Relaxed structures: P4/nmm SrHBr(001) on P63/mmc WS2(0001)

6 cells of SrHBr(001) on 12 of WS2(0001), with [120] along [11-20]; the film is strained by +2.4% and −4.4% in the plane and +1.9% along its normal. The learned potential PET-MAD placed the film on the substrate, for up to three pairs of terminations. DFT then relaxed up to 6 Å on each side of the interface, with the rest of the substrate held and the rest of the film rigid, and the same atoms of each slab alone.

The interface (36 Br, 36 H, 96 S, 36 Sr and 48 W atoms), relaxed in r2SCAN+rVV10:
252
Lattice="-9.5022 0 0 3.1674 -10.9722 0 0 0 60.48" pbc="T T F"
S -4.75 -10.059 7.799
S -1.583 -10.059 7.799
S 1.585 -10.059 7.799
S -6.334 -7.316 7.799
S -3.166 -7.316 7.799
S 0.001 -7.316 7.799
S -7.917 -4.573 7.799
S -4.75 -4.573 7.799
S -1.582 -4.573 7.799
S -6.334 -1.83 7.799
S -3.166 -1.83 7.799
S 0.001 -1.83 7.799
W -6.335 -9.145 9.36
W -3.168 -9.145 9.36
W 0 -9.145 9.36
W -4.752 -6.402 9.36
W -1.584 -6.402 9.36
W 1.583 -6.402 9.36
W -6.335 -3.659 9.36
W -3.168 -3.659 9.36
W 0 -3.659 9.36
W -7.919 -0.916 9.36
W -4.752 -0.916 9.36
W -1.584 -0.916 9.36
S -4.751 -10.058 10.923
S -1.584 -10.058 10.923
S 1.584 -10.058 10.923
S -6.335 -7.315 10.923
S -3.167 -7.315 10.923
S 0 -7.315 10.923
S -7.918 -4.572 10.923
S -4.751 -4.572 10.923
S -1.584 -4.572 10.923
S -6.335 -1.829 10.923
S -3.167 -1.829 10.923
S 0 -1.829 10.923
S -6.335 -9.143 13.975
S -3.167 -9.143 13.975
S 0 -9.143 13.975
S -4.751 -6.4 13.975
S -1.584 -6.4 13.975
S 1.584 -6.4 13.975
S -6.335 -3.657 13.975
S -3.167 -3.657 13.975
S 0 -3.657 13.975
S -7.918 -0.914 13.975
S -4.751 -0.914 13.975
S -1.584 -0.914 13.975
W -4.751 -10.058 15.537
W -1.584 -10.058 15.537
W 1.584 -10.058 15.537
W -6.335 -7.315 15.537
W -3.167 -7.315 15.537
W 0 -7.315 15.537
W -7.918 -4.572 15.537
W -4.751 -4.572 15.537
W -1.584 -4.572 15.537
W -6.335 -1.829 15.537
W -3.167 -1.829 15.537
W 0 -1.829 15.537
S -6.335 -9.143 17.099
S -3.167 -9.143 17.099
S 0 -9.143 17.099
S -4.751 -6.4 17.099
S -1.584 -6.4 17.099
S 1.584 -6.4 17.099
S -6.335 -3.657 17.099
S -3.167 -3.657 17.099
S 0 -3.657 17.099
S -7.918 -0.914 17.099
S -4.751 -0.914 17.099
S -1.584 -0.914 17.099
S -4.751 -10.058 20.185
S -1.584 -10.058 20.185
S 1.584 -10.058 20.185
S -6.335 -7.315 20.185
S -3.167 -7.315 20.185
S 0 -7.315 20.185
S -7.918 -4.572 20.185
S -4.751 -4.572 20.185
S -1.584 -4.572 20.185
S -6.335 -1.829 20.185
S -3.167 -1.829 20.185
S 0 -1.829 20.185
W -6.335 -9.143 21.747
W -3.167 -9.143 21.747
W 0 -9.143 21.747
W -4.751 -6.4 21.747
W -1.584 -6.4 21.747
W 1.584 -6.4 21.747
W -6.335 -3.657 21.747
W -3.167 -3.657 21.747
W 0 -3.657 21.747
W -7.918 -0.914 21.747
W -4.751 -0.914 21.747
W -1.584 -0.914 21.747
S -4.751 -10.058 23.309
S -1.584 -10.058 23.309
S 1.584 -10.058 23.309
S -6.335 -7.315 23.309
S -3.167 -7.315 23.309
S 0 -7.315 23.309
S -7.918 -4.572 23.309
S -4.751 -4.572 23.309
S -1.584 -4.572 23.309
S -6.335 -1.829 23.309
S -3.167 -1.829 23.309
S 0 -1.829 23.309
S 1.593 -6.401 26.35
S -6.328 -3.653 26.346
S -6.333 -9.14 26.369
S -3.167 -9.139 26.356
S 0.01 -9.145 26.357
S -4.752 -6.396 26.363
S -1.582 -6.396 26.35
S -3.168 -3.65 26.364
S -0.006 -3.647 26.353
S -7.925 -0.905 26.358
S -4.744 -0.912 26.354
S -1.582 -0.908 26.369
W -4.747 -10.052 27.927
W -1.579 -10.054 27.915
W 1.587 -10.054 27.933
W -6.332 -7.31 27.929
W -3.164 -7.31 27.917
W 0.006 -7.312 27.91
W -7.919 -4.566 27.902
W -4.751 -4.566 27.925
W -1.583 -4.569 27.918
W -6.337 -1.822 27.907
W -3.167 -1.824 27.929
W 0.001 -1.825 27.929
S -6.329 -9.139 29.496
S -3.153 -9.135 29.475
S -0.003 -9.134 29.487
S -4.746 -6.396 29.495
S -1.572 -6.403 29.464
S 1.582 -6.382 29.473
S -3.166 -3.654 29.496
S 0.005 -3.665 29.477
S -6.346 -3.647 29.461
S -7.911 -0.911 29.488
S -4.763 -0.912 29.474
S -1.58 -0.912 29.496
Br -4.198 -9.563 32.771
Br 1.633 -7.733 32.752
Br -2.074 -5.881 32.804
Br -5.727 -4.07 32.799
Br 0.062 -2.224 32.752
Br -3.614 -0.392 32.755
Sr 2.431 -10.464 34.011
Sr -1.261 -8.638 34.01
Sr -4.962 -6.813 34.016
Sr 0.848 -4.977 34.004
Sr -2.845 -3.139 34.015
Sr -6.545 -1.319 34.01
H -2.319 -10.464 35.358
H 0.582 -9.548 35.371
H -6.02 -8.635 35.368
H -3.113 -7.728 35.367
H -0.205 -6.807 35.359
H -6.813 -5.896 35.365
H -3.903 -4.977 35.373
H -0.993 -4.058 35.366
H -7.601 -3.149 35.359
H -4.694 -2.225 35.367
H -1.79 -1.318 35.367
H -8.39 -0.409 35.372
Sr -4.169 -9.551 36.725
Sr 1.638 -7.721 36.728
Sr -2.055 -5.891 36.718
Sr -5.751 -4.064 36.719
Sr 0.057 -2.235 36.728
Sr -3.639 -0.404 36.728
Br 2.431 -10.464 37.92
Br -1.264 -8.635 37.92
Br -4.96 -6.806 37.92
Br 0.847 -4.978 37.92
Br -2.848 -3.149 37.92
Br -6.543 -1.32 37.92
Br -4.167 -9.549 40.143
Br 1.64 -7.72 40.143
Br -2.055 -5.891 40.143
Br -5.751 -4.062 40.143
Br 0.056 -2.234 40.143
Br -3.639 -0.405 40.143
Sr 2.431 -10.464 41.34
Sr -1.265 -8.636 41.34
Sr -4.96 -6.807 41.34
Sr 0.847 -4.978 41.34
Sr -2.848 -3.15 41.34
Sr -6.544 -1.321 41.34
H -2.321 -10.464 42.72
H 0.584 -9.551 42.722
H -6.016 -8.635 42.72
H -3.111 -7.722 42.722
H -0.209 -6.807 42.72
H -6.806 -5.893 42.722
H -3.904 -4.978 42.72
H -0.999 -4.065 42.722
H -7.6 -3.149 42.72
H -4.695 -2.236 42.722
H -1.793 -1.321 42.72
H -8.39 -0.407 42.722
Sr -4.168 -9.55 44.101
Sr 1.638 -7.721 44.101
Sr -2.057 -5.892 44.101
Sr -5.752 -4.064 44.101
Sr 0.055 -2.235 44.101
Sr -3.64 -0.406 44.101
Br 2.431 -10.464 45.299
Br -1.264 -8.635 45.299
Br -4.96 -6.806 45.299
Br 0.847 -4.978 45.299
Br -2.848 -3.149 45.299
Br -6.543 -1.32 45.299
Br -4.167 -9.549 47.521
Br 1.64 -7.72 47.521
Br -2.055 -5.891 47.521
Br -5.751 -4.062 47.521
Br 0.056 -2.234 47.521
Br -3.639 -0.405 47.521
Sr 2.421 -10.464 48.732
Sr -1.274 -8.636 48.732
Sr -4.97 -6.807 48.732
Sr 0.837 -4.978 48.732
Sr -2.858 -3.15 48.732
Sr -6.553 -1.321 48.732
H -2.324 -10.461 50.098
H 0.577 -9.551 50.102
H -6.019 -8.632 50.098
H -3.118 -7.722 50.102
H -0.212 -6.803 50.098
H -6.814 -5.893 50.102
H -3.908 -4.975 50.098
H -1.007 -4.065 50.102
H -7.603 -3.146 50.098
H -4.702 -2.236 50.102
H -1.796 -1.317 50.098
H -8.397 -0.407 50.102
Sr -4.172 -9.546 51.455
Sr 1.635 -7.717 51.455
Sr -2.06 -5.888 51.455
Sr -5.756 -4.06 51.455
Sr 0.051 -2.231 51.455
Sr -3.644 -0.402 51.455
Br 2.427 -10.458 52.769
Br -1.269 -8.629 52.769
Br -4.964 -6.8 52.769
Br 0.843 -4.971 52.769
Br -2.852 -3.143 52.769
Br -6.548 -1.314 52.769

The strained slab of P4/nmm SrHBr(001) alone (36 Br, 36 H and 36 Sr atoms), relaxed in r2SCAN+rVV10:
108
Lattice="-9.5022 0 0 3.1674 -10.9722 0 0 0 33.6" pbc="T T F"
Br -4.17 -9.551 6.782
Br 1.637 -7.721 6.782
Br -2.059 -5.893 6.782
Br -5.753 -4.064 6.783
Br 0.055 -2.236 6.782
Br -3.64 -0.406 6.782
Sr 2.431 -10.464 8.067
Sr -1.264 -8.636 8.068
Sr -4.959 -6.807 8.068
Sr 0.848 -4.978 8.068
Sr -2.849 -3.15 8.068
Sr -6.544 -1.321 8.068
H -2.32 -10.465 9.428
H 0.583 -9.55 9.432
H -6.015 -8.637 9.428
H -3.112 -7.722 9.433
H -0.208 -6.809 9.428
H -6.807 -5.893 9.432
H -3.903 -4.979 9.429
H -1.001 -4.064 9.432
H -7.599 -3.151 9.429
H -4.696 -2.236 9.432
H -1.792 -1.323 9.428
H -8.392 -0.407 9.432
Sr -4.167 -9.552 10.799
Sr 1.639 -7.723 10.798
Sr -2.056 -5.894 10.797
Sr -5.751 -4.065 10.797
Sr 0.055 -2.237 10.798
Sr -3.639 -0.408 10.797
Br 2.432 -10.466 11.994
Br -1.263 -8.638 11.994
Br -4.958 -6.809 11.994
Br 0.849 -4.98 11.994
Br -2.847 -3.152 11.994
Br -6.542 -1.323 11.994
Br -4.166 -9.551 14.216
Br 1.641 -7.723 14.216
Br -2.054 -5.894 14.216
Br -5.75 -4.065 14.216
Br 0.057 -2.237 14.216
Br -3.638 -0.408 14.216
Sr 2.432 -10.467 15.414
Sr -1.263 -8.638 15.414
Sr -4.959 -6.81 15.414
Sr 0.848 -4.981 15.414
Sr -2.847 -3.152 15.414
Sr -6.542 -1.324 15.414
H -2.319 -10.467 16.794
H 0.585 -9.554 16.795
H -6.015 -8.638 16.794
H -3.11 -7.725 16.795
H -0.208 -6.809 16.794
H -6.805 -5.896 16.795
H -3.903 -4.981 16.794
H -0.998 -4.068 16.795
H -7.598 -3.152 16.794
H -4.694 -2.239 16.795
H -1.791 -1.323 16.794
H -8.389 -0.41 16.795
Sr -4.167 -9.553 18.174
Sr 1.64 -7.724 18.174
Sr -2.056 -5.895 18.174
Sr -5.751 -4.066 18.174
Sr 0.056 -2.238 18.174
Sr -3.639 -0.409 18.174
Br 2.432 -10.466 19.372
Br -1.263 -8.638 19.372
Br -4.958 -6.809 19.372
Br 0.849 -4.98 19.372
Br -2.847 -3.152 19.372
Br -6.542 -1.323 19.372
Br -4.166 -9.551 21.595
Br 1.641 -7.723 21.595
Br -2.054 -5.894 21.595
Br -5.75 -4.065 21.595
Br 0.057 -2.237 21.595
Br -3.638 -0.408 21.595
Sr 2.422 -10.467 22.805
Sr -1.273 -8.639 22.805
Sr -4.968 -6.81 22.805
Sr 0.838 -4.981 22.805
Sr -2.857 -3.152 22.805
Sr -6.552 -1.324 22.805
H -2.323 -10.463 24.172
H 0.578 -9.553 24.176
H -6.018 -8.635 24.172
H -3.117 -7.725 24.176
H -0.211 -6.806 24.172
H -6.812 -5.896 24.176
H -3.906 -4.977 24.172
H -1.005 -4.067 24.176
H -7.602 -3.149 24.172
H -4.701 -2.239 24.176
H -1.795 -1.32 24.172
H -8.396 -0.41 24.176
Sr -4.171 -9.549 25.529
Sr 1.636 -7.72 25.529
Sr -2.059 -5.891 25.529
Sr -5.754 -4.062 25.529
Sr 0.052 -2.234 25.529
Sr -3.643 -0.405 25.529
Br 2.428 -10.46 26.843
Br -1.267 -8.632 26.843
Br -4.963 -6.803 26.843
Br 0.844 -4.974 26.843
Br -2.851 -3.146 26.843
Br -6.546 -1.317 26.843
